Relaxed structures: amorphous Ta51Zn35Hf14 oxide

A learned potential made each cell by melting and quenching, and DFT then relaxed it at 0 K.

A cell of the glass, with its volume free (Hf5O67Ta18Zn12), relaxed in r2SCAN+rVV10:
102
Lattice="11.0145 0 0 0 11.0145 0 0 0 11.0145" pbc="T T T"
O 3.628 8.231 0.187
O 9.986 5.25 0.446
Ta 2.625 2.617 0.457
O 6.832 2.788 0.511
O 8.963 8.151 0.545
Zn 1.655 8.587 0.515
O 7.475 0.099 0.573
O 9.978 2.732 0.587
O 6.441 7.602 0.63
Hf 5.495 1.161 0.663
Ta 8.386 3.84 0.839
O 1.599 4.187 0.829
Ta 8.978 10.114 0.837
O 5.077 10.169 0.887
O 1.287 1.389 1.305
Zn 5.462 5.222 1.412
O 7.59 5.458 1.638
O 4.082 2.447 1.672
Hf 0.501 5.926 1.703
Ta 4.644 8.52 1.784
O 9.801 0.372 2.086
O 4.11 6.676 2.248
Ta 7.967 7.399 2.167
O 0.982 8.046 2.197
Zn 7.842 1.132 2.41
Hf 10.823 2.192 2.474
O 8.565 2.917 2.619
O 8.526 9.288 2.621
O 5.952 1.023 2.69
O 9.776 6.646 2.671
O 10.999 4.254 2.898
O 3.269 9.216 2.864
O 6.213 7.956 2.976
O 5.026 4.577 3.148
O 1.977 5.684 3.235
Zn 4.804 2.748 3.479
O 1.613 2.386 3.774
Ta 1.554 8.702 3.932
Zn 9.458 10.438 3.949
Ta 3.92 5.901 4.034
O 8.073 7.341 4.287
O 0.28 10.153 4.252
O 10.154 2.033 4.431
Ta 1.362 4.188 4.355
O 8.034 0.609 4.458
O 5.806 9.81 4.458
O 8.572 4.673 4.573
O 4.249 1.327 4.741
O 0.418 7.501 4.734
Ta 6.033 0.652 4.796
O 6.574 2.594 4.813
Ta 8.489 2.87 4.839
Hf 9.814 6.224 4.757
O 3.065 7.608 4.936
Ta 6.422 8.098 5.046
O 3.146 4.477 5.058
O 5.414 6.501 5.086
Zn 2.445 1.219 5.17
O 2.324 9.958 5.547
O 0.163 4.819 5.581
Zn 0.392 10.741 6.202
O 7.534 8.695 6.53
O 1.266 1.333 6.634
O 9.417 6.9 6.581
O 5.136 8.611 6.633
O 6.238 0.303 6.677
Ta 3.206 8.746 6.69
O 8.604 3.072 6.761
O 10.088 9.867 7.285
O 3.288 3.646 7.594
O 1.946 7.71 7.593
Ta 9.102 8.243 7.774
Zn 1.881 2.466 7.99
O 3.628 10.048 8.017
Ta 6.143 9.975 8.027
O 5.523 6.022 8.172
O 5.952 3.255 8.394
Ta 7.781 3.063 8.458
Zn 9.374 10.991 8.726
Ta 4.404 4.478 8.78
O 0.443 4.892 8.772
O 7.874 9.639 8.786
O 10.542 7.637 8.938
O 8.297 1.441 9.034
Ta 1.305 6.479 9.025
O 7.974 7.024 9.077
O 3.053 5.883 9.194
O 5.334 8.564 9.266
O 5.652 0.108 9.409
Ta 6.188 6.932 9.718
O 1.316 2.222 9.796
O 8.397 4.196 9.819
Hf 3.851 10.021 10.089
O 1.852 9.925 10.244
O 3.811 3.469 10.256
Zn 0.086 3.767 10.329
Zn 9.496 6.684 10.322
O 10.162 10.585 10.457
Zn 0.842 0.485 10.594
O 5.518 5.349 10.561
O 3.626 0.924 10.762
O 1.065 6.794 10.899

A cell of the glass, with its volume free (Hf5O67Ta18Zn12), relaxed in r2SCAN+rVV10:
102
Lattice="10.9886 0 0 0 10.9886 0 0 0 10.9886" pbc="T T T"
Hf 2.256 10.64 0.034
Ta 4.356 7.962 0.352
O 4.933 6.101 0.47
O 7.701 0.367 0.568
Hf 1.322 6.316 0.629
O 8.444 8.718 1.048
O 10.126 1.656 1.05
Hf 2.744 3.118 1.268
Ta 10.105 3.652 1.274
O 10.458 5.595 1.314
O 3.688 9.738 1.3
Ta 6.967 9.713 1.347
O 2.896 7.387 1.424
O 0.862 10.088 1.566
O 2.579 1.041 1.877
O 2.339 4.958 1.887
O 5.642 8.237 1.861
Zn 0.433 0.975 2.241
O 0.826 3.001 2.288
O 5.563 0.173 2.411
O 0.534 7.369 2.649
O 3.982 3.002 2.814
O 9.222 4.095 2.822
Ta 3.745 10.88 2.824
Zn 3.489 6.023 2.958
O 7.312 9.68 3.221
Hf 10.082 5.951 3.331
Ta 0.663 9.134 3.306
O 5.453 5.4 3.359
Zn 5.743 7.331 3.558
O 9.858 9.354 3.718
O 2.592 9.632 3.743
Zn 6.707 0.813 3.898
Zn 1.462 3.89 3.933
O 8.633 7.087 3.923
O 0.304 0.403 4.045
O 6.414 2.643 3.954
Ta 5.044 3.802 4.244
O 3.84 7.369 4.288
O 4.082 0.569 4.697
O 3.113 4.733 4.696
O 0.214 5.143 4.702
Ta 8.233 8.871 4.687
O 6.609 7.905 5.15
O 0.905 8.454 5.141
O 7.83 10.917 5.163
O 1.741 2.556 5.538
O 10.056 2.708 5.604
Ta 2.674 7.965 5.599
Ta 0.133 1.239 5.687
O 6.258 4.607 5.943
Zn 7.234 6.256 5.977
O 4.288 2.974 6.056
Ta 3.271 1.308 6.197
Zn 10.114 4.456 6.408
O 9.247 6.211 6.443
O 1.658 0.313 6.547
O 6.989 1.753 6.65
O 8.713 9.052 6.581
Hf 2.609 4.483 6.658
O 2.311 6.514 6.746
O 3.593 9.079 6.711
O 9.956 0.277 6.971
Ta 7.937 0.104 7.082
Ta 6.626 3.448 7.442
O 8.379 3.851 7.737
O 0.746 4.311 7.703
O 6.439 9.982 7.692
O 4.097 0.656 7.784
O 7.214 7.08 7.804
O 4.082 4.854 7.93
Ta 9.343 7.406 7.919
O 0.069 8.288 8.025
O 2.575 2.653 8.11
Zn 3.184 9.917 8.305
Zn 10.974 10.281 8.336
O 8.078 0.937 8.819
Ta 6.568 8.515 8.847
O 5.698 2.44 8.861
Zn 1.624 7.569 9.021
O 10.505 2.071 9.142
O 1.632 10.695 9.15
Ta 0.956 3.127 9.237
O 6.386 4.814 9.2
O 9.527 6.158 9.261
O 5.007 7.345 9.305
O 8.412 8.676 9.286
Ta 4.003 1.935 9.367
Zn 8.335 4.717 9.57
Ta 4.622 5.378 9.688
O 2.608 6.109 9.952
O 3.11 8.915 10.047
O 10.089 10.622 10.179
Ta 9.029 1.139 10.448
O 4.128 0.537 10.522
O 2.035 1.941 10.532
O 3.952 3.635 10.556
O 5.997 9.219 10.618
O 0.536 7.872 10.706
O 0.726 4.187 10.798
O 8.796 3.333 10.859
Zn 9.9 8.767 10.869

A cell of the glass, with its volume free (Hf5O68Ta18Zn13), relaxed in r2SCAN+rVV10:
104
Lattice="10.8716 0 0 0 10.8716 0 0 0 10.8716" pbc="T T T"
Zn 6.153 5.654 0.033
O 9.236 9.416 0.031
O 9.21 4.361 0.225
Zn 8.455 7.642 0.196
O 4.298 0.461 0.405
O 0.851 3.45 0.403
O 6.859 10.844 0.714
Hf 4.956 2.416 0.836
Ta 5.339 9.658 0.772
O 0.656 10.627 0.778
Ta 8.7 0.208 0.852
Ta 2.91 6.543 0.906
O 1.482 7.873 1.003
O 4.123 8.041 1.016
O 6.243 4.014 1.128
O 6.893 8.478 1.495
O 3.256 3.268 1.677
Ta 8.137 3.99 1.7
O 1.164 5.454 1.67
O 7.71 5.999 1.746
O 8.157 2.103 1.836
Ta 1.604 3.634 2.351
O 0.49 2.11 2.47
O 3.633 5.947 2.541
O 9.595 7.858 2.617
O 9.544 10.647 2.575
Ta 0.87 0.161 2.669
O 2.658 0.818 2.743
O 5.349 1.675 2.674
O 4.73 9.855 2.666
Zn 0.589 7.488 2.786
Ta 7.8 7.543 2.947
Zn 4.118 7.875 3.044
O 9.597 4.259 3.065
O 1.514 9.314 3.233
Zn 7.002 1.99 3.492
Zn 5.369 5.273 3.611
O 7.058 4.048 3.658
O 5.941 7.188 3.727
Ta 4.211 0.478 3.825
O 1.919 3.92 4.275
O 7.709 9.053 4.317
O 0.137 0.251 4.495
O 8.157 1.011 4.545
O 8.295 6.369 4.575
O 1.312 7.086 4.558
Ta 9.253 10.332 4.59
Ta 8.722 4.604 4.699
O 3.875 8.212 4.909
O 4.264 2.187 4.951
O 5.657 10.701 5.007
O 4.272 5.049 5.165
O 3.024 10.655 5.167
Zn 1.08 5.428 5.334
Hf 5.842 8.658 5.323
Hf 1.782 9.011 5.286
O 10.26 8.809 5.55
Ta 3.318 3.503 5.811
O 10.313 4.573 5.878
O 8.172 3.283 6.034
Zn 3.874 6.65 6.224
Zn 7.658 1.337 6.41
O 6.076 6.95 6.493
O 2.054 2.213 6.621
O 8.883 10.676 6.553
Zn 4.603 0.345 6.703
O 0.922 10.167 6.795
O 2.47 8.042 7.013
O 2.355 5.182 7.102
O 5.11 9.275 7.122
O 6.055 1.479 7.407
O 4.378 3.529 7.422
O 10.404 2.072 7.502
O 8.462 5.533 7.516
Ta 9.978 9.268 7.458
Ta 9.461 3.734 7.573
Ta 1.116 0.978 7.687
O 8.255 8.308 7.767
Zn 1.374 6.652 8.032
Ta 7.203 6.75 8.003
O 3.219 10.867 8.058
O 4.183 6.906 8.422
O 10.863 7.87 8.462
Ta 3.74 8.827 8.457
O 7.985 3.147 8.563
Ta 6.047 2.917 8.667
O 10.68 4.629 8.794
O 5.943 4.911 8.799
Hf 3.734 4.96 8.87
O 10.642 10.415 8.857
O 1.61 1.556 9.399
O 2.255 8.929 9.621
Zn 3.434 1.04 9.678
O 4.14 3.045 9.803
O 5.085 9.21 9.821
O 1.924 5.786 9.929
O 7.112 6.955 9.911
O 6.343 2.042 10.245
Hf 0.388 8.867 10.415
O 9.378 1.353 10.508
Ta 0.09 5.107 10.617
Zn 0.338 1.651 10.798
O 4.238 5.579 10.769
O 10.271 6.888 10.779

A cell of the glass, with its volume free (Hf5O67Ta18Zn12), relaxed in r2SCAN+rVV10:
102
Lattice="10.8988 0 0 0 10.8988 0 0 0 10.8988" pbc="T T T"
O 0.256 10.132 0.033
O 2.839 0.106 0.219
Ta 2.57 6.732 0.45
O 4.286 5.555 0.599
Ta 4.684 0.206 0.839
Hf 1.132 1.142 0.816
O 2.842 2.809 0.876
O 5.839 9.687 0.917
O 9.938 1.157 1.137
Zn 10.698 8.25 1.093
O 9.442 3.781 1.272
O 9.028 9.364 1.418
O 6.998 6.899 1.629
O 5.233 1.678 1.912
Ta 8.678 5.382 1.923
O 1.839 5.455 1.939
O 4.141 7.483 2.046
Zn 7.226 8.911 2.019
O 6.82 4.438 2.077
O 1.68 8.002 2.06
O 0.798 2.75 2.201
Ta 5.405 5.846 2.167
O 10.01 6.723 2.298
Ta 2.466 3.743 2.493
O 1.327 0.097 2.589
O 3.877 10.371 2.599
O 4.451 4.146 2.868
O 7.798 2.014 2.981
Hf 9.846 2.65 3.057
Ta 3.237 8.695 3.133
Ta 6.149 2.838 3.267
O 9.16 4.49 3.564
Hf 0.636 6.693 3.649
O 7.134 9.408 3.829
O 9.858 0.657 3.855
Zn 3.639 0.947 3.852
O 0.015 8.793 3.907
Zn 8.01 0.147 3.99
O 5.502 6.371 3.953
O 2.648 2.588 4.084
Ta 0.468 10.516 4.189
O 1.744 5.006 4.257
O 5.374 1.459 4.517
O 2.232 7.658 4.609
O 4.407 8.616 4.608
O 7.953 6.871 4.73
O 0.086 2.925 4.825
O 6.518 3.82 4.848
O 2.448 10.693 4.9
Hf 6.373 8.087 5.187
Zn 5.127 5.067 5.425
O 10.577 6.403 5.353
O 7.803 1.233 5.606
Ta 1.658 3.653 5.579
O 3.577 4.125 6.135
Zn 8.037 3.223 6.247
O 5.967 9.898 6.167
O 0.486 10.756 6.209
Ta 6.11 0.814 6.295
Ta 8.985 6.809 6.286
Ta 3.305 7.687 6.271
O 4.955 6.827 6.439
O 9.782 8.67 6.565
Ta 2.491 0.257 6.837
O 4.163 1.164 6.978
O 1.691 2.133 7.039
O 8.302 5.043 6.996
O 7.441 7.957 6.951
O 3.244 9.362 7.101
O 0.895 4.493 7.192
O 6.38 2.612 7.334
O 2.187 6.71 7.32
O 9.551 2.449 7.471
Zn 4.399 3.22 7.526
Ta 10.754 9.701 7.74
O 6.842 0.368 8.138
Ta 0.183 2.939 8.243
Zn 7.441 9.403 8.189
O 9.666 6.648 8.295
O 1.556 10.791 8.44
O 0.747 8.35 8.634
Hf 0.778 6.221 8.776
O 9.552 10.603 8.823
Ta 8.386 5.295 9.04
Ta 6.565 1.963 9.232
O 6.827 6.236 9.197
O 5.032 3.296 9.311
O 10.435 4.453 9.275
O 7.86 3.476 9.533
O 0.424 2.029 9.919
O 2.356 5.376 9.869
Zn 1.985 9.561 9.941
O 7.973 9.124 10.022
O 5.244 0.922 10.1
Zn 3.691 3.988 10.408
O 3.192 8.182 10.423
O 7.925 1.116 10.471
Zn 7.308 7.461 10.596
Zn 9.358 2.643 10.665
O 0.71 6.97 10.746
Ta 9.194 10.54 10.818
O 8.761 5.894 10.897

A cell of the glass, with its volume free (Hf5O67Ta18Zn12), relaxed in r2SCAN+rVV10:
102
Lattice="10.9691 0 0 0 10.9691 0 0 0 10.9691" pbc="T T T"
Zn 3.812 4.949 0.137
O 6.582 2.273 0.157
Ta 5.56 8.119 0.223
O 0.913 1.23 0.308
Zn 8.787 3.331 0.304
Ta 10.016 0.489 0.373
O 8.3 10.223 0.416
Hf 0.287 5.982 0.478
O 10.874 4.014 0.803
O 2.218 5.906 0.833
O 2.823 10.319 0.784
O 5.554 10.079 0.991
O 9.146 1.86 1.533
Ta 5.328 2.231 1.626
O 4.3 7.91 1.637
O 4.375 3.847 1.68
O 7.071 8.219 1.729
O 10.596 10.454 1.776
Ta 7.212 10.229 2.01
O 10.65 6.324 2.319
Zn 2.908 6.672 2.436
Hf 3.747 9.728 2.463
O 4.166 1.014 2.555
O 6.864 1.031 2.592
Zn 0.257 3.453 2.606
O 6.482 3.352 2.859
O 2.065 8.372 2.864
O 6.084 6.184 3.036
Zn 0.327 0.448 3.209
O 1.313 2.061 3.286
O 9.338 4.026 3.358
Ta 8.228 2.525 3.513
O 5.711 9.521 3.475
Ta 6.994 7.646 3.589
O 8.211 9.61 3.591
O 2.291 10.616 3.755
Hf 5.175 4.622 3.913
O 8.598 6.871 3.92
O 9.376 1.022 4.031
O 3.615 5.905 4.015
Ta 10.332 5.932 4.121
O 0.733 4.627 4.193
Hf 2.958 1.539 4.307
O 3.773 3.298 4.494
Ta 1.684 8.926 4.66
O 0.501 7.371 4.779
O 3.673 8.832 4.772
O 0.074 10.102 4.802
Zn 2.413 4.766 4.965
O 7.689 2.726 5.23
Ta 9.167 10.458 5.226
O 4.572 0.514 5.251
Ta 5.22 9.803 5.44
O 6.315 7.805 5.472
O 5.871 4.825 5.771
O 9.495 5.549 5.93
O 9.352 8.671 6.047
O 7.142 10.163 5.988
O 2.168 1.675 6.202
Zn 5.198 6.37 6.637
O 1.827 8.899 6.721
O 9.26 0.496 6.793
Zn 7.152 3.764 6.777
O 2.473 4.513 6.882
Zn 0.002 8.073 6.919
Hf 7.704 8.17 7.102
O 0.657 6.272 7.198
O 4.683 9.328 7.206
O 10.606 3.405 7.472
Ta 2.64 2.755 7.607
O 3.617 6.882 7.555
Zn 7.258 0.231 7.72
Ta 10.031 5.137 7.69
O 4.393 2.343 7.945
Zn 9.451 1.931 8.029
O 6.593 6.738 7.995
O 7.311 2.229 8.081
O 8.24 4.792 8.254
O 9.345 7.446 8.337
Ta 3.181 8.828 8.304
Ta 2.149 5.908 8.398
O 7.85 9.515 8.497
O 2.605 10.529 8.984
O 5.851 0.3 9.114
O 1.731 2.108 9.109
Ta 5.784 2.096 9.329
O 5.849 4.172 9.327
O 1.962 7.609 9.27
O 2.942 4.515 9.388
O 0.307 5.217 9.408
Ta 6.945 5.646 9.651
O 4.471 8.624 9.754
O 10.224 10.212 9.814
O 9.691 2.072 9.933
Ta 9.056 8.69 9.915
Zn 0.417 3.162 10.086
O 7.326 7.692 10.318
Ta 2.553 0.676 10.517
O 4.108 1.786 10.802
O 5.352 6.208 10.822
O 8.196 5.06 10.889
O 10.191 7.612 10.877

A cell of the glass, with its volume free (Hf5O68Ta18Zn13), relaxed in r2SCAN+rVV10:
104
Lattice="10.9191 0 0 0 10.9191 0 0 0 10.9191" pbc="T T T"
O 5.403 6.429 0.13
Ta 8.249 9.355 0.062
Ta 0.704 10.459 0.075
O 6.286 9.48 0.338
O 5.295 0.906 0.698
O 10.277 3.412 0.683
O 4 3.65 0.682
O 2.57 6.253 0.992
O 8.156 7.686 1.044
O 9.969 9.704 1.023
Zn 3.435 1.569 1.219
O 7.339 2.649 1.235
Hf 5.9 4.683 1.234
O 10.742 6.692 1.164
Ta 3.995 7.458 1.441
O 7.877 5.113 1.567
Ta 9.002 3.178 1.999
Zn 2.754 4.463 1.969
Ta 5.836 10.461 2.009
O 1.001 10.725 1.97
Ta 9.141 6.565 2.144
O 7.77 10.256 2.066
O 4.915 6.112 2.514
O 2.601 8.388 2.476
O 9.627 1.495 2.575
O 3.774 10.902 2.558
O 2.403 2.462 2.685
O 5.276 8.782 2.782
Hf 9.823 10.444 2.898
O 5.413 3.733 3.049
O 9.796 4.732 3.037
O 9.723 8.197 3.296
Ta 2.262 10.019 3.346
O 6.138 0.909 3.407
O 7.982 3.122 3.896
O 8.141 6.55 3.908
O 2.792 4.628 3.972
O 0.474 10.055 4.228
Ta 6.192 2.525 4.264
Zn 4.61 5.384 4.29
Ta 2.727 2.452 4.536
O 8.574 10.114 4.619
Hf 8.728 4.805 4.847
Zn 5.178 8.797 4.807
O 2.502 0.588 4.89
O 3.123 9.034 4.916
Ta 8.777 8.217 5.016
Zn 1.487 5.373 5.118
O 4.448 2.643 5.235
O 10.286 1.528 5.426
O 6.58 4.822 5.46
O 10.651 4.776 5.481
Zn 8.399 0.883 5.684
O 6.862 8.123 5.654
O 4.711 6.591 5.838
O 1.637 3.114 5.926
O 6.654 1.639 5.988
Zn 10.797 10.57 6.019
O 5.015 10.442 6.081
O 8.605 6.463 6.293
O 10.087 8.513 6.284
O 8.767 3.414 6.416
Ta 10.691 3.032 6.532
O 2.014 6.479 6.514
Ta 6.581 6.373 6.583
Ta 3.02 10.02 6.572
O 1.25 9.96 7.276
O 9.08 10.914 7.281
O 3.439 0.806 7.417
Ta 5.481 0.888 7.453
Ta 3.439 6.65 7.63
O 3.66 8.689 7.757
Zn 9.512 5.956 8.017
O 10.813 1.834 8.056
Zn 7.824 3.499 8.116
O 7.421 5.38 8.128
O 5.561 7.139 8.128
Zn 10.761 8.741 8.134
O 10.563 4.29 8.156
O 4.173 4.946 8.21
O 7.209 1.589 8.381
O 5.716 10.402 8.639
Ta 9.246 0.817 8.954
O 4.831 2.021 9.027
O 10.594 7.077 9.116
Zn 2.904 1.187 9.192
O 2.516 6.771 9.243
Zn 5.83 5.517 9.349
O 7.602 8.465 9.437
O 8.961 2.737 9.535
O 1.942 2.817 9.481
Hf 5.535 8.659 9.534
O 9.994 9.939 9.541
Zn 3.64 3.794 9.666
Ta 0.089 3.22 9.782
O 6.307 3.912 10.255
O 0.838 4.906 10.327
O 7.995 0.362 10.441
O 10.78 1.192 10.365
Hf 6.538 1.916 10.376
Ta 1.019 6.752 10.515
O 1.248 8.737 10.53
O 2.433 0.385 10.82
O 4.022 8.61 10.888
